Relaxed structures: I-42d ZnSnP2(110) on Pnma Sb2Se3(100)

2 cells of ZnSnP2(110) on 2 of Sb2Se3(100), with [1-10] along [010]; the film is strained by +3.1% and +0.2% in the plane and −1.1% along its normal. The learned potential PET-MAD placed the film on the substrate, for up to three pairs of terminations. DFT then relaxed up to 6 Å on each side of the interface, with the rest of the substrate held and the rest of the film rigid, and the same atoms of each slab alone.

The interface (48 P, 32 Sb, 48 Se, 24 Sn and 24 Zn atoms), relaxed in r2SCAN+rVV10:
176
Lattice="7.983 0 0 0 11.6356 0 0 0 60.48" pbc="T T F"
Se 0.994 2.22 6.78
Se 4.985 2.22 6.78
Se 2.988 5.281 7.597
Se 6.979 5.281 7.597
Sb 2.986 0.526 7.652
Sb 6.977 0.526 7.652
Sb 0.992 4.043 8.841
Sb 4.984 4.043 8.841
Se 0.997 10.084 8.776
Se 4.989 10.084 8.776
Sb 2.988 7.879 9.758
Sb 6.979 7.879 9.758
Se 2.992 1.492 10.03
Se 6.983 1.492 10.03
Se 0.994 6.416 10.861
Se 4.985 6.416 10.861
Sb 0.993 11.212 11.104
Sb 4.984 11.212 11.104
Se 2.994 9.385 11.929
Se 6.985 9.385 11.929
Se 0.998 3.567 12.884
Se 4.989 3.567 12.884
Sb 2.994 5.378 13.663
Sb 6.985 5.378 13.663
Se 2.994 0.633 13.875
Se 6.985 0.633 13.875
Se 0.998 7.304 14.765
Se 4.989 7.304 14.765
Sb 0.998 1.996 15.045
Sb 4.989 1.996 15.045
Sb 2.994 9.64 15.764
Sb 6.985 9.64 15.764
Se 2.994 4.331 16.045
Se 6.985 4.331 16.045
Se 0.998 11.002 16.934
Se 4.989 11.002 16.934
Sb 0.998 6.258 17.147
Sb 4.989 6.258 17.147
Se 2.994 8.068 17.926
Se 6.985 8.068 17.926
Se 0.998 2.251 18.88
Se 4.989 2.251 18.88
Sb 2.994 0.44 19.66
Sb 6.985 0.44 19.66
Se 2.994 5.184 19.872
Se 6.985 5.184 19.872
Se 0.998 10.149 20.761
Se 4.989 10.149 20.761
Sb 0.998 3.822 21.042
Sb 4.989 3.822 21.042
Sb 2.994 7.814 21.761
Sb 6.985 7.814 21.761
Se 2.994 1.487 22.041
Se 6.985 1.487 22.041
Se 0.998 6.451 22.931
Se 4.989 6.451 22.931
Sb 0.998 11.196 23.143
Sb 4.989 11.196 23.143
Se 2.994 9.385 23.922
Se 6.985 9.385 23.922
Se 4.883 3.501 24.978
Se 0.969 3.643 24.956
Sb 2.962 5.196 25.785
Se 6.965 0.647 25.853
Sb 6.959 5.87 25.86
Se 2.79 0.537 26.109
Se 0.962 7.37 26.647
Se 5.064 7.699 26.659
Sb 4.925 1.891 27.046
Sb 0.842 2.11 27.049
Sb 6.831 9.256 27.706
Sb 2.675 9.954 28.149
Se 2.945 4.214 28.237
Se 6.927 4.452 28.194
Se 4.991 10.902 28.697
Sb 0.988 6.044 29.322
Sb 5.013 6.073 29.534
Se 1.31 0.004 29.81
Se 6.967 7.938 30.079
Se 2.961 8.039 30.1
Sn 7.041 3.089 31.458
P 1.063 4.816 31.753
P 5.16 4.922 31.834
P 5.159 11.007 31.796
P 1.011 10.788 31.919
Zn 6.982 9.55 32.098
Zn 3.152 3.83 32.181
Sn 3.188 9.547 32.224
P 3.011 2.07 33.735
P 6.958 7.876 33.749
Zn 1.037 0.714 33.787
Sn 1.053 6.424 33.753
Zn 5.099 6.376 33.761
Sn 5.138 0.66 33.929
P 7.154 2.142 33.892
P 3.184 7.8 34
P 5.157 4.962 35.695
P 1.164 10.798 35.656
Sn 3.053 3.544 35.799
Zn 7.073 3.534 35.786
Zn 3.056 9.339 35.829
Sn 7.057 9.354 35.812
P 0.977 4.996 35.857
P 4.961 10.771 35.933
P 6.974 2.062 37.677
P 2.982 7.879 37.677
Sn 1.074 0.616 37.764
Zn 5.065 0.616 37.762
P 3.156 2.06 37.85
Zn 1.073 6.434 37.762
Sn 5.065 6.434 37.764
P 7.148 7.878 37.85
P 1.159 4.97 39.645
P 5.151 10.788 39.645
Zn 3.068 3.525 39.732
Sn 7.06 3.526 39.732
Sn 3.068 9.344 39.732
Zn 7.06 9.342 39.732
P 4.978 4.97 39.819
P 0.986 10.788 39.819
P 2.982 2.062 41.614
P 6.974 7.879 41.614
Zn 1.073 0.616 41.699
Sn 5.065 0.616 41.701
Sn 1.074 6.434 41.701
Zn 5.065 6.434 41.699
P 7.148 2.06 41.787
P 3.156 7.878 41.787
P 5.151 4.97 43.583
P 1.159 10.788 43.583
Sn 3.068 3.526 43.67
Zn 7.06 3.525 43.67
Zn 3.068 9.342 43.67
Sn 7.06 9.344 43.67
P 0.986 4.97 43.757
P 4.978 10.788 43.757
Sn 1.074 0.616 45.639
Zn 5.065 0.616 45.637
P 6.974 2.062 45.551
Zn 1.073 6.434 45.637
Sn 5.065 6.434 45.639
P 2.982 7.879 45.551
P 3.156 2.06 45.725
P 7.148 7.878 45.725
P 1.159 4.97 47.52
P 5.151 10.788 47.52
Zn 3.068 3.525 47.607
Sn 7.06 3.526 47.607
Sn 3.068 9.344 47.607
Zn 7.06 9.342 47.607
P 4.978 4.97 47.694
P 0.986 10.788 47.694
P 2.987 2.078 49.481
P 6.979 7.896 49.481
Zn 1.081 0.626 49.557
Sn 5.059 0.617 49.57
Sn 1.067 6.435 49.57
Zn 5.073 6.444 49.557
P 7.142 2.073 49.679
P 3.15 7.891 49.679
P 5.19 4.94 51.452
P 1.198 10.758 51.452
Sn 3.085 3.554 51.559
P 0.977 4.953 51.627
Sn 7.076 9.371 51.559
P 4.968 10.771 51.627
Zn 7.072 3.461 51.668
Zn 3.081 9.279 51.668
Sn 1.002 0.991 53.086
Zn 5.131 0.977 53.075
Zn 1.139 6.795 53.075
Sn 4.993 6.809 53.086
P 3.134 2.15 53.658
P 6.994 2.2 53.713
P 3.003 8.018 53.713
P 7.125 7.967 53.658

The strained slab of I-42d ZnSnP2(110) alone (48 P, 24 Sn and 24 Zn atoms), relaxed in r2SCAN+rVV10:
96
Lattice="7.983 0 0 0 11.6356 0 0 0 35.84" pbc="T T F"
P 1.141 5.061 6.947
P 4.971 5.123 6.891
P 0.98 10.941 6.891
P 5.133 10.879 6.947
Sn 6.974 3.924 7.537
Sn 2.983 9.742 7.537
Zn 3.121 3.903 7.557
Zn 7.113 9.72 7.557
Zn 1.091 0.548 8.949
Zn 5.083 6.366 8.948
Sn 5.066 0.647 9.038
P 2.959 2.054 8.977
Sn 1.075 6.465 9.039
P 6.951 7.872 8.977
P 7.188 2.023 9.143
P 3.196 7.841 9.143
P 5.144 4.974 10.926
P 1.153 10.791 10.926
Sn 3.052 3.533 11.04
Zn 7.066 3.532 11.044
Zn 3.074 9.35 11.044
Sn 7.044 9.351 11.04
P 0.977 4.99 11.115
P 4.968 10.808 11.115
P 6.965 2.061 12.911
P 2.974 7.878 12.911
Sn 1.065 0.615 12.998
Zn 5.056 0.615 12.996
Zn 1.065 6.433 12.996
Sn 5.056 6.433 12.998
P 3.147 2.059 13.084
P 7.139 7.877 13.084
P 1.151 4.97 14.88
P 5.142 10.787 14.88
Zn 3.06 3.524 14.967
Sn 7.051 3.526 14.967
Sn 3.06 9.343 14.967
Zn 7.051 9.341 14.967
P 4.969 4.969 15.054
P 0.978 10.787 15.054
P 2.974 2.061 16.849
P 6.965 7.878 16.849
Zn 1.065 0.615 16.934
Sn 5.056 0.615 16.936
Sn 1.065 6.433 16.936
Zn 5.056 6.433 16.934
P 7.139 2.059 17.021
P 3.147 7.877 17.021
P 5.142 4.97 18.817
P 1.151 10.787 18.817
Sn 3.06 3.526 18.904
Zn 7.051 3.524 18.904
Zn 3.06 9.341 18.904
Sn 7.051 9.343 18.904
P 0.978 4.969 18.991
P 4.969 10.787 18.991
P 6.965 2.061 20.786
P 2.974 7.878 20.786
Sn 1.065 0.615 20.873
Zn 5.056 0.615 20.872
Zn 1.065 6.433 20.872
Sn 5.056 6.433 20.873
P 3.147 2.059 20.959
P 7.139 7.877 20.959
Zn 3.06 3.524 22.842
Sn 7.051 3.526 22.842
P 1.151 4.97 22.755
Sn 3.06 9.343 22.842
Zn 7.051 9.341 22.842
P 5.142 10.787 22.755
P 4.969 4.969 22.928
P 0.978 10.787 22.928
P 2.978 2.078 24.715
P 6.97 7.895 24.715
Zn 1.073 0.625 24.791
Sn 5.05 0.617 24.804
Sn 1.059 6.434 24.804
Zn 5.064 6.443 24.791
P 7.133 2.072 24.913
P 3.142 7.89 24.913
P 5.181 4.939 26.687
P 1.19 10.757 26.687
Sn 3.076 3.553 26.793
Sn 7.067 9.371 26.793
Zn 7.064 3.46 26.902
P 0.968 4.952 26.862
Zn 3.072 9.278 26.902
P 4.96 10.77 26.862
Sn 0.993 0.991 28.32
Zn 5.122 0.976 28.309
Zn 1.131 6.794 28.309
Sn 4.985 6.808 28.32
P 3.125 2.149 28.892
P 6.986 2.199 28.948
P 2.994 8.017 28.948
P 7.117 7.967 28.892
